Relaxed structures: VNi2Ga

In VNi2Ga, one V atom in 8 was replaced by Nb or W. All runs used one cell of 32 atoms, in which the atoms and the lattice relaxed.

Nb substituting for V in VNi2Ga (I4/mmm), 1 in 8, relaxed in PBEsol:
{"group": "I4/mmm", "cell": {"a": 8.128, "c": 11.501}, "sites": [["Ga", "4d", 0, 0.5, 0.25], ["Ga", "4e", 0, 0, 0.2513], ["Ga", "8h", 0.2486, 0.2486, 0.5], ["Nb", "2a", 0, 0, 0], ["Ni", "16n", 0, 0.2503, 0.3748], ["Ni", "16n", 0, 0.2556, 0.1278], ["V", "2b", 0, 0, 0.5], ["V", "4c", 0, 0.5, 0], ["V", "8f", 0.25, 0.25, 0.25]]}

Nb substituting for V in VNi2Ga (I4/mmm), 1 in 8, relaxed in r2SCAN (doubtful):
{"group": "Fm-3m", "cell": {"a": 11.534}, "sites": [["Ga", "8c", 0.25, 0.25, 0.25], ["Ga", "24e", 0, 0, 0.2512], ["Nb", "4a", 0, 0, 0], ["Ni", "32f", 0.125, 0.125, 0.375], ["Ni", "32f", 0.1279, 0.1279, 0.1279], ["V", "4b", 0, 0, 0.5], ["V", "24d", 0, 0.25, 0.25]]}

Nb substituting for V in VNi2Ga (I4/mmm), 1 in 8, relaxed in HSE06 (doubtful):
{"group": "I4/mmm", "cell": {"a": 8.149, "c": 11.543}, "sites": [["Ga", "4d", 0, 0.5, 0.25], ["Ga", "4e", 0, 0, 0.2508], ["Ga", "8h", 0.2491, 0.2491, 0.5], ["Nb", "2a", 0, 0, 0], ["Ni", "16n", 0, 0.2497, 0.3751], ["Ni", "16n", 0, 0.2557, 0.1279], ["V", "2b", 0, 0, 0.5], ["V", "4c", 0, 0.5, 0], ["V", "8f", 0.25, 0.25, 0.25]]}

W substituting for V in VNi2Ga (I4/mmm), 1 in 8, relaxed in PBEsol (doubtful):
{"group": "I4/mmm", "cell": {"a": 7.849, "c": 12.279}, "sites": [["Ga", "4d", 0, 0.5, 0.25], ["Ga", "4e", 0, 0, 0.2505], ["Ga", "8h", 0.2484, 0.2484, 0.5], ["Ni", "16n", 0, 0.2497, 0.3743], ["Ni", "16n", 0, 0.2518, 0.1267], ["V", "2b", 0, 0, 0.5], ["V", "4c", 0, 0.5, 0], ["V", "8f", 0.25, 0.25, 0.25], ["W", "2a", 0, 0, 0]]}
